Relaxed surfaces of FeTi2O5 (Cmcm)

Miller indices refer to the conventional cell with roughly a = 3.8 Å, b = 9.7 Å, c = 10.1 Å. A slab's termination, or an adsorbate's site, needn't be the most stable one. Unless it was free, the lattice is the bulk crystal's, which may come from another functional.

A (110) slab with H2O added as an adsorbate (8 Fe, 2 H, 41 O and 16 Ti atoms), relaxed in r2SCAN with the first 48 atoms held:
67
Lattice="5.1992 0 0 0 10.0669 0 0 0 27.4007" pbc="T T F"
O 2.633 0.529 6.193
O 2.633 4.504 6.193
O 1.765 7.55 6.358
Fe 1.66 2.517 6.645
O 0.295 1.1 6.802
O 0.295 3.933 6.802
Ti 1.283 5.751 6.836
Ti 1.283 9.349 6.836
O 4.71 6.171 7.342
O 4.71 8.929 7.342
Ti 3.91 0.634 7.547
Ti 3.91 4.399 7.547
Fe 3.381 7.55 7.829
O 3.249 2.517 7.912
O 2.23 5.759 8.376
O 2.23 9.341 8.376
O 4.154 0.556 9.556
O 4.154 4.477 9.556
Fe 3.082 2.517 9.983
O 3.288 7.55 9.988
Ti 2.584 5.725 10.311
Ti 2.584 9.375 10.311
O 1.741 1.132 10.486
O 1.741 3.901 10.486
O 0.939 6.179 10.934
O 0.939 8.921 10.934
Ti 0.092 0.672 11.107
Ti 0.092 4.361 11.107
O 4.628 2.517 11.394
Fe 4.799 7.55 11.409
O 3.707 5.635 11.834
O 3.707 9.465 11.834
O 0.355 0.602 13.067
O 0.355 4.432 13.067
Fe 4.463 2.517 13.491
O 4.634 7.55 13.506
Ti 3.971 5.705 13.794
Ti 3.971 9.395 13.794
O 3.124 1.146 13.966
O 3.124 3.888 13.966
O 2.322 6.166 14.415
O 2.322 8.935 14.415
Ti 1.479 0.692 14.59
Ti 1.479 4.342 14.59
O 0.774 2.517 14.912
Fe 0.981 7.55 14.918
O 5.108 5.59 15.344
O 5.108 9.511 15.344
O 1.836 0.707 16.518
O 1.792 4.337 16.548
O 0.809 7.54 16.988
Fe 0.673 2.555 17.06
Ti 0.133 5.663 17.335
Ti 0.176 9.444 17.338
O 4.566 1.15 17.542
O 4.501 3.898 17.548
Ti 2.801 0.724 18.046
O 3.689 6.175 17.974
Ti 2.758 4.308 18.139
O 3.824 8.991 18.145
Fe 2.419 7.622 18.197
O 2.259 2.479 18.521
O 1.469 9.504 18.691
O 1.31 5.492 18.774
H 4.605 4.67 20.025
O 3.666 4.483 20.194
H 3.311 5.294 20.576

A (110) slab with H2O added as an adsorbate (8 Fe, 2 H, 41 O and 16 Ti atoms), relaxed in r2SCAN with the first 48 atoms held:
67
Lattice="5.1992 0 0 0 10.0669 0 0 0 27.4007" pbc="T T F"
O 2.633 0.529 6.193
O 2.633 4.504 6.193
O 1.765 7.55 6.358
Fe 1.66 2.517 6.645
O 0.295 1.1 6.802
O 0.295 3.933 6.802
Ti 1.283 5.751 6.836
Ti 1.283 9.349 6.836
O 4.71 6.171 7.342
O 4.71 8.929 7.342
Ti 3.91 0.634 7.547
Ti 3.91 4.399 7.547
Fe 3.381 7.55 7.829
O 3.249 2.517 7.912
O 2.23 5.759 8.376
O 2.23 9.341 8.376
O 4.154 0.556 9.556
O 4.154 4.477 9.556
Fe 3.082 2.517 9.983
O 3.288 7.55 9.988
Ti 2.584 5.725 10.311
Ti 2.584 9.375 10.311
O 1.741 1.132 10.486
O 1.741 3.901 10.486
O 0.939 6.179 10.934
O 0.939 8.921 10.934
Ti 0.092 0.672 11.107
Ti 0.092 4.361 11.107
O 4.628 2.517 11.394
Fe 4.799 7.55 11.409
O 3.707 5.635 11.834
O 3.707 9.465 11.834
O 0.355 0.602 13.067
O 0.355 4.432 13.067
Fe 4.463 2.517 13.491
O 4.634 7.55 13.506
Ti 3.971 5.705 13.794
Ti 3.971 9.395 13.794
O 3.124 1.146 13.966
O 3.124 3.888 13.966
O 2.322 6.166 14.415
O 2.322 8.935 14.415
Ti 1.479 0.692 14.59
Ti 1.479 4.342 14.59
O 0.774 2.517 14.912
Fe 0.981 7.55 14.918
O 5.108 5.59 15.344
O 5.108 9.511 15.344
O 1.834 0.699 16.519
O 1.815 4.33 16.52
O 0.827 7.536 17.036
Fe 0.679 2.523 17.057
Ti 0.135 5.649 17.366
Ti 0.196 9.445 17.353
O 4.562 1.149 17.539
O 4.525 3.881 17.519
Ti 2.8 0.733 18.049
Ti 2.765 4.308 18.051
O 3.728 6.125 18.076
O 3.793 8.985 18.089
Fe 2.41 7.624 18.326
O 2.3 2.51 18.529
O 1.34 5.404 18.78
O 1.419 9.635 18.758
H 1.413 6.555 20.221
O 1.887 7.399 20.368
H 1.237 8.091 20.539

A (110) slab with NH3 added as an adsorbate (8 Fe, 3 H, 1 N, 40 O and 16 Ti atoms), relaxed in r2SCAN with the first 48 atoms held:
68
Lattice="5.1992 0 0 0 10.0669 0 0 0 27.4007" pbc="T T F"
O 2.633 0.529 6.193
O 2.633 4.504 6.193
O 1.765 7.55 6.358
Fe 1.66 2.517 6.645
O 0.295 1.1 6.802
O 0.295 3.933 6.802
Ti 1.283 5.751 6.836
Ti 1.283 9.349 6.836
O 4.71 6.171 7.342
O 4.71 8.929 7.342
Ti 3.91 0.634 7.547
Ti 3.91 4.399 7.547
Fe 3.381 7.55 7.829
O 3.249 2.517 7.912
O 2.23 5.759 8.376
O 2.23 9.341 8.376
O 4.154 0.556 9.556
O 4.154 4.477 9.556
Fe 3.082 2.517 9.983
O 3.288 7.55 9.988
Ti 2.584 5.725 10.311
Ti 2.584 9.375 10.311
O 1.741 1.132 10.486
O 1.741 3.901 10.486
O 0.939 6.179 10.934
O 0.939 8.921 10.934
Ti 0.092 0.672 11.107
Ti 0.092 4.361 11.107
O 4.628 2.517 11.394
Fe 4.799 7.55 11.409
O 3.707 5.635 11.834
O 3.707 9.465 11.834
O 0.355 0.602 13.067
O 0.355 4.432 13.067
Fe 4.463 2.517 13.491
O 4.634 7.55 13.506
Ti 3.971 5.705 13.794
Ti 3.971 9.395 13.794
O 3.124 1.146 13.966
O 3.124 3.888 13.966
O 2.322 6.166 14.415
O 2.322 8.935 14.415
Ti 1.479 0.692 14.59
Ti 1.479 4.342 14.59
O 0.774 2.517 14.912
Fe 0.981 7.55 14.918
O 5.108 5.59 15.344
O 5.108 9.511 15.344
O 1.832 0.705 16.519
O 1.791 4.325 16.552
O 0.81 7.541 16.982
Fe 0.685 2.538 17.061
Ti 0.154 5.655 17.33
Ti 0.168 9.431 17.341
O 4.517 3.884 17.546
O 4.567 1.138 17.561
Ti 2.794 0.709 18.044
O 3.721 6.152 18.008
Ti 2.793 4.31 18.143
O 3.804 8.97 18.126
Fe 2.41 7.578 18.213
O 2.274 2.467 18.544
O 1.455 9.506 18.701
O 1.344 5.544 18.751
H 4.597 4.726 20.153
N 3.624 4.443 20.254
H 3.588 3.575 20.775
H 3.138 5.161 20.777

A (110) slab with NH3 added as an adsorbate (8 Fe, 3 H, 1 N, 40 O and 16 Ti atoms), relaxed in r2SCAN with the first 48 atoms held:
68
Lattice="5.1992 0 0 0 10.0669 0 0 0 27.4007" pbc="T T F"
O 2.633 0.529 6.193
O 2.633 4.504 6.193
O 1.765 7.55 6.358
Fe 1.66 2.517 6.645
O 0.295 1.1 6.802
O 0.295 3.933 6.802
Ti 1.283 5.751 6.836
Ti 1.283 9.349 6.836
O 4.71 6.171 7.342
O 4.71 8.929 7.342
Ti 3.91 0.634 7.547
Ti 3.91 4.399 7.547
Fe 3.381 7.55 7.829
O 3.249 2.517 7.912
O 2.23 5.759 8.376
O 2.23 9.341 8.376
O 4.154 0.556 9.556
O 4.154 4.477 9.556
Fe 3.082 2.517 9.983
O 3.288 7.55 9.988
Ti 2.584 5.725 10.311
Ti 2.584 9.375 10.311
O 1.741 1.132 10.486
O 1.741 3.901 10.486
O 0.939 6.179 10.934
O 0.939 8.921 10.934
Ti 0.092 0.672 11.107
Ti 0.092 4.361 11.107
O 4.628 2.517 11.394
Fe 4.799 7.55 11.409
O 3.707 5.635 11.834
O 3.707 9.465 11.834
O 0.355 0.602 13.067
O 0.355 4.432 13.067
Fe 4.463 2.517 13.491
O 4.634 7.55 13.506
Ti 3.971 5.705 13.794
Ti 3.971 9.395 13.794
O 3.124 1.146 13.966
O 3.124 3.888 13.966
O 2.322 6.166 14.415
O 2.322 8.935 14.415
Ti 1.479 0.692 14.59
Ti 1.479 4.342 14.59
O 0.774 2.517 14.912
Fe 0.981 7.55 14.918
O 5.108 5.59 15.344
O 5.108 9.511 15.344
O 1.827 0.706 16.518
O 1.826 4.329 16.519
O 0.827 7.551 17.039
Fe 0.682 2.517 17.06
Ti 0.172 5.659 17.364
Ti 0.171 9.442 17.364
O 4.549 1.15 17.536
O 4.55 3.885 17.537
Ti 2.785 0.726 18.045
Ti 2.785 4.309 18.045
O 3.765 6.123 18.089
O 3.764 8.978 18.09
Fe 2.394 7.55 18.367
O 2.305 2.517 18.538
O 1.391 5.447 18.768
O 1.39 9.656 18.767
N 2.221 7.562 20.508
H 1.732 6.718 20.783
H 1.675 8.381 20.75
H 3.105 7.604 21

A (110) slab (8 Fe, 40 O and 16 Ti atoms), relaxed in r2SCAN with the first 48 atoms held:
64
Lattice="5.1992 0 0 0 10.0669 0 0 0 27.4007" pbc="T T F"
O 2.633 0.529 6.193
O 2.633 4.504 6.193
O 1.765 7.55 6.358
Fe 1.66 2.517 6.645
O 0.295 1.1 6.802
O 0.295 3.933 6.802
Ti 1.283 5.751 6.836
Ti 1.283 9.349 6.836
O 4.71 6.171 7.342
O 4.71 8.929 7.342
Ti 3.91 0.634 7.547
Ti 3.91 4.399 7.547
Fe 3.381 7.55 7.829
O 3.249 2.517 7.912
O 2.23 5.759 8.376
O 2.23 9.341 8.376
O 4.154 0.556 9.556
O 4.154 4.477 9.556
Fe 3.082 2.517 9.983
O 3.288 7.55 9.988
Ti 2.584 5.725 10.311
Ti 2.584 9.375 10.311
O 1.741 1.132 10.486
O 1.741 3.901 10.486
O 0.939 6.179 10.934
O 0.939 8.921 10.934
Ti 0.092 0.672 11.107
Ti 0.092 4.361 11.107
O 4.628 2.517 11.394
Fe 4.799 7.55 11.409
O 3.707 5.635 11.834
O 3.707 9.465 11.834
O 0.355 0.602 13.067
O 0.355 4.432 13.067
Fe 4.463 2.517 13.491
O 4.634 7.55 13.506
Ti 3.971 5.705 13.794
Ti 3.971 9.395 13.794
O 3.124 1.146 13.966
O 3.124 3.888 13.966
O 2.322 6.166 14.415
O 2.322 8.935 14.415
Ti 1.479 0.692 14.59
Ti 1.479 4.342 14.59
O 0.774 2.517 14.912
Fe 0.981 7.55 14.918
O 5.108 5.59 15.344
O 5.108 9.511 15.344
O 1.832 0.727 16.526
O 1.829 4.308 16.526
O 0.812 7.544 16.987
Fe 0.68 2.52 17.074
Ti 0.154 9.43 17.349
Ti 0.147 5.666 17.359
O 4.554 1.136 17.565
O 4.546 3.896 17.558
Ti 2.782 0.713 18.063
Ti 2.773 4.311 18.066
O 3.758 6.132 18.101
O 3.773 8.964 18.095
Fe 2.399 7.552 18.258
O 2.296 2.509 18.544
O 1.419 5.552 18.712
O 1.436 9.522 18.703
